Relaxed crystal structures

SiC (P3m1), relaxed in r2SCAN:
{"group": "P3m1", "cell": {"a": 3.079, "c": 90.638}, "sites": [["Si", "1a", 0, 0, 0], ["Si", "1a", 0, 0, 0.0556], ["Si", "1a", 0, 0, 0.1112], ["Si", "1a", 0, 0, 0.2222], ["Si", "1a", 0, 0, 0.2778], ["Si", "1a", 0, 0, 0.3889], ["Si", "1a", 0, 0, 0.4445], ["Si", "1a", 0, 0, 0.5556], ["Si", "1a", 0, 0, 0.6667], ["Si", "1a", 0, 0, 0.7223], ["Si", "1a", 0, 0, 0.8333], ["Si", "1a", 0, 0, 0.8889], ["Si", "1b", "1/3", "2/3", 0.0278], ["Si", "1b", "1/3", "2/3", 0.1389], ["Si", "1b", "1/3", "2/3", 0.1945], ["Si", "1b", "1/3", "2/3", 0.3056], ["Si", "1b", "1/3", "2/3", 0.3612], ["Si", "1b", "1/3", "2/3", 0.4722], ["Si", "1b", "1/3", "2/3", 0.5278], ["Si", "1b", "1/3", "2/3", 0.6111], ["Si", "1b", "1/3", "2/3", 0.6945], ["Si", "1b", "1/3", "2/3", 0.7778], ["Si", "1b", "1/3", "2/3", 0.8611], ["Si", "1b", "1/3", "2/3", 0.9445], ["Si", "1c", "2/3", "1/3", 0.0834], ["Si", "1c", "2/3", "1/3", 0.1667], ["Si", "1c", "2/3", "1/3", 0.25], ["Si", "1c", "2/3", "1/3", 0.3334], ["Si", "1c", "2/3", "1/3", 0.4167], ["Si", "1c", "2/3", "1/3", 0.5], ["Si", "1c", "2/3", "1/3", 0.5833], ["Si", "1c", "2/3", "1/3", 0.6389], ["Si", "1c", "2/3", "1/3", 0.75], ["Si", "1c", "2/3", "1/3", 0.8056], ["Si", "1c", "2/3", "1/3", 0.9167], ["Si", "1c", "2/3", "1/3", 0.9723], ["C", "1a", 0, 0, 0.0208], ["C", "1a", 0, 0, 0.0764], ["C", "1a", 0, 0, 0.132], ["C", "1a", 0, 0, 0.2431], ["C", "1a", 0, 0, 0.2987], ["C", "1a", 0, 0, 0.4097], ["C", "1a", 0, 0, 0.4653], ["C", "1a", 0, 0, 0.5764], ["C", "1a", 0, 0, 0.6875], ["C", "1a", 0, 0, 0.7431], ["C", "1a", 0, 0, 0.8542], ["C", "1a", 0, 0, 0.9098], ["C", "1b", "1/3", "2/3", 0.0487], ["C", "1b", "1/3", "2/3", 0.1597], ["C", "1b", "1/3", "2/3", 0.2153], ["C", "1b", "1/3", "2/3", 0.3264], ["C", "1b", "1/3", "2/3", 0.382], ["C", "1b", "1/3", "2/3", 0.4931], ["C", "1b", "1/3", "2/3", 0.5487], ["C", "1b", "1/3", "2/3", 0.632], ["C", "1b", "1/3", "2/3", 0.7154], ["C", "1b", "1/3", "2/3", 0.7987], ["C", "1b", "1/3", "2/3", 0.882], ["C", "1b", "1/3", "2/3", 0.9654], ["C", "1c", "2/3", "1/3", 0.1043], ["C", "1c", "2/3", "1/3", 0.1876], ["C", "1c", "2/3", "1/3", 0.2709], ["C", "1c", "2/3", "1/3", 0.3543], ["C", "1c", "2/3", "1/3", 0.4376], ["C", "1c", "2/3", "1/3", 0.5209], ["C", "1c", "2/3", "1/3", 0.6042], ["C", "1c", "2/3", "1/3", 0.6598], ["C", "1c", "2/3", "1/3", 0.7708], ["C", "1c", "2/3", "1/3", 0.8264], ["C", "1c", "2/3", "1/3", 0.9375], ["C", "1c", "2/3", "1/3", 0.9931]]}

NaSi2N3 (P31), relaxed in HSEsol:
{"group": "P3_1", "cell": {"a": 5.448, "c": 28.945}, "sites": [["Na", "3a", 0.9965, 0.0056, 0.0172], ["Si", "3a", 0.6784, 0.3596, 0.0214], ["Si", "3a", 0.3406, 0.6597, 0.0217], ["N", "3a", 0.4359, 0.0075, 0.0029], ["N", "3a", 0.0052, 0.4397, -0.0016], ["N", "3a", 0.5776, 0.5812, 0.0025], ["Na", "3a", 0.3136, 0.0044, 0.1056], ["Si", "3a", 0.9761, 0.3433, 0.1061], ["Si", "3a", 0.6347, 0.6611, 0.1053], ["N", "3a", 0.8892, 0.0027, 0.0985], ["N", "3a", 0.7263, 0.416, 0.0814], ["N", "3a", 0.3066, 0.5905, 0.0817], ["Na", "3a", 0.982, 0.0022, 0.1854], ["Si", "3a", 0.671, 0.3451, 0.1903], ["Si", "3a", 0.3266, 0.6587, 0.1902], ["N", "3a", 0.4273, 0.0021, 0.1835], ["N", "3a", 0.9965, 0.4395, 0.1644], ["N", "3a", 0.5584, 0.5634, 0.1641], ["Na", "3a", 0.3042, 0.0035, 0.2629], ["Si", "3a", 0.9731, 0.3421, 0.2753], ["Si", "3a", 0.6334, 0.6636, 0.2736], ["N", "3a", 0.8761, 0.0037, 0.2659], ["N", "3a", 0.7496, 0.4463, 0.2486], ["N", "3a", 0.3034, 0.5595, 0.2485]]}

Na4AlSi7ON11 (P31), relaxed in r2SCAN:
{"group": "P3_1", "cell": {"a": 5.488, "c": 29.299}, "sites": [["Na", "3a", 0.9968, -0.0067, 0.0172], ["Al", "3a", 0.6842, 0.3456, 0.0219], ["Si", "3a", 0.3368, 0.6548, 0.0207], ["N", "3a", 0.4274, 0.9869, 0.0007], ["N", "3a", 0.0204, 0.4257, -0.0036], ["O", "3a", 0.5788, 0.5846, 0.0025], ["Na", "3a", 0.3259, 0.017, 0.1053], ["Si", "3a", 0.9881, 0.3618, 0.1061], ["Si", "3a", 0.6497, 0.6772, 0.1058], ["N", "3a", 0.8979, 0.0202, 0.0981], ["N", "3a", 0.7432, 0.4399, 0.0831], ["N", "3a", 0.3214, 0.5982, 0.0803], ["Na", "3a", 0.999, 0.0239, 0.1848], ["Si", "3a", 0.6877, 0.3658, 0.1898], ["Si", "3a", 0.3436, 0.6806, 0.1898], ["N", "3a", 0.4437, 0.0235, 0.1831], ["N", "3a", 1.0146, 0.46, 0.1642], ["N", "3a", 0.5751, 0.5859, 0.1643], ["Na", "3a", 0.3242, 0.0237, 0.263], ["Si", "3a", 0.9933, 0.363, 0.2742], ["Si", "3a", 0.6501, 0.6841, 0.2726], ["N", "3a", 0.893, 0.024, 0.265], ["N", "3a", 0.7641, 0.4635, 0.2481], ["N", "3a", 0.3211, 0.5833, 0.2475]]}

Na4AlSi7ON11 (P1), relaxed in r2SCAN:
{"group": "P1", "cell": {"a": 5.535, "b": 5.465, "c": 9.828, "alpha": 89.94, "beta": 89.99, "gamma": 120.37}, "sites": [["Na", "1a", 0.99, 0, 0.1], ["Al", "1a", 0.6722, 0.3503, 0.1169], ["Si", "1a", 0.3217, 0.6464, 0.1137], ["O", "1a", 0.4106, 0.985, 0.0956], ["N", "1a", 0.0056, 0.4418, 0.0349], ["N", "1a", 0.5567, 0.5765, 0.0346], ["Na", "1a", 0.3128, 0.0038, 0.3573], ["Si", "1a", 0.9754, 0.3495, 0.3669], ["Si", "1a", 0.637, 0.6645, 0.3663], ["N", "1a", 0.8814, 0.0077, 0.3417], ["N", "1a", 0.7411, 0.4389, 0.2983], ["N", "1a", 0.3089, 0.5708, 0.2883], ["Na", "1a", 0.9925, 0.0097, 0.602], ["Si", "1a", 0.674, 0.3526, 0.615], ["Si", "1a", 0.3319, 0.668, 0.615], ["N", "1a", 0.4287, 0.0104, 0.5942], ["N", "1a", 1.0014, 0.4465, 0.5403], ["N", "1a", 0.5622, 0.5736, 0.5399], ["Na", "1a", 0.3168, 0.0074, 0.8484], ["Si", "1a", 0.9824, 0.3521, 0.8634], ["Si", "1a", 0.6358, 0.6671, 0.8635], ["N", "1a", 0.8819, 0.0089, 0.842], ["N", "1a", 0.749, 0.4469, 0.7887], ["N", "1a", 0.3114, 0.5714, 0.7867]]}

Na2AlSi3ON5 (P31), relaxed in r2SCAN:
{"group": "P3_1", "cell": {"a": 5.517, "c": 14.6}, "sites": [["Na", "3a", 0.9919, 0.9963, 0.0344], ["Al", "3a", 0.6891, 0.3492, 0.0459], ["Si", "3a", 0.3356, 0.6539, 0.044], ["N", "3a", 0.4232, 0.9875, 0.0058], ["N", "3a", 0.0232, 0.4278, 0.9943], ["O", "3a", 0.5796, 0.5865, 0.0084], ["Na", "3a", 0.3175, 0.0163, 0.196], ["Si", "3a", 0.9878, 0.3591, 0.2176], ["Si", "3a", 0.6475, 0.6789, 0.2127], ["N", "3a", 0.8941, 0.0205, 0.1961], ["N", "3a", 0.749, 0.4443, 0.1701], ["N", "3a", 0.3179, 0.5933, 0.1629]]}

Si2H2Se3 (P61), relaxed in r2SCAN:
{"group": "P6_1", "cell": {"a": 6.47, "c": 28.372}, "sites": [["Si", "6a", 0.1081, 0.5176, 0.0278], ["Si", "6a", 0.5611, 0.4394, 0.9869], ["Se", "6a", -0.3059, 0.3289, 0.923], ["Se", "6a", 0.1572, 0.2193, -0.0043], ["Se", "6a", -0.2808, 0.347, 0.0503], ["H", "6a", 0.1731, 0.708, -0.0077], ["H", "6a", 0.6361, 0.6964, 0.9859]]}

Na2AlSi3ON5 (Pc), relaxed in r2SCAN:
{"group": "Pn", "cell": {"a": 9.401, "b": 5.585, "c": 4.951, "beta": 90.3}, "sites": [["Na", "2a", 0, 0.5951, 0.5], ["Na", "2a", 0.504, 0.0861, 0.4924], ["Al", "2a", 0.1783, 0.1078, 0.4714], ["Si", "2a", 0.8251, 0.0949, 0.4702], ["Si", "2a", 0.6764, 0.5875, 0.4694], ["Si", "2a", 0.3334, 0.6017, 0.4794], ["O", "2a", 0.9956, 0.0234, 0.5187], ["N", "2a", 0.5044, 0.5158, 0.5194], ["N", "2a", 0.219, 0.3983, 0.6284], ["N", "2a", 0.7865, 0.3671, 0.6306], ["N", "2a", 0.7226, 0.8682, 0.6069], ["N", "2a", 0.2926, 0.8764, 0.6299]]}

Na2AlSi3ON5 (P21), relaxed in r2SCAN:
{"group": "P2_1", "cell": {"a": 4.95, "b": 9.414, "c": 5.587, "beta": 90.01}, "sites": [["Na", "2a", 0.2513, 0, 0.5943], ["Na", "2a", 0.2475, 0.5081, 0.0868], ["Al", "2a", 0.2129, 0.1813, 0.1102], ["Si", "2a", 0.2882, 0.8274, 0.0922], ["Si", "2a", 0.2879, 0.6778, 0.585], ["Si", "2a", 0.2189, 0.3346, 0.6043], ["O", "2a", 0.2427, 0.9982, 0.0236], ["N", "2a", 0.2403, 0.5055, 0.516], ["N", "2a", 0.3705, 0.2206, 0.401], ["N", "2a", 0.1283, 0.7861, 0.3627], ["N", "2a", 0.1517, 0.7265, 0.864], ["N", "2a", 0.3714, 0.2952, 0.879]]}
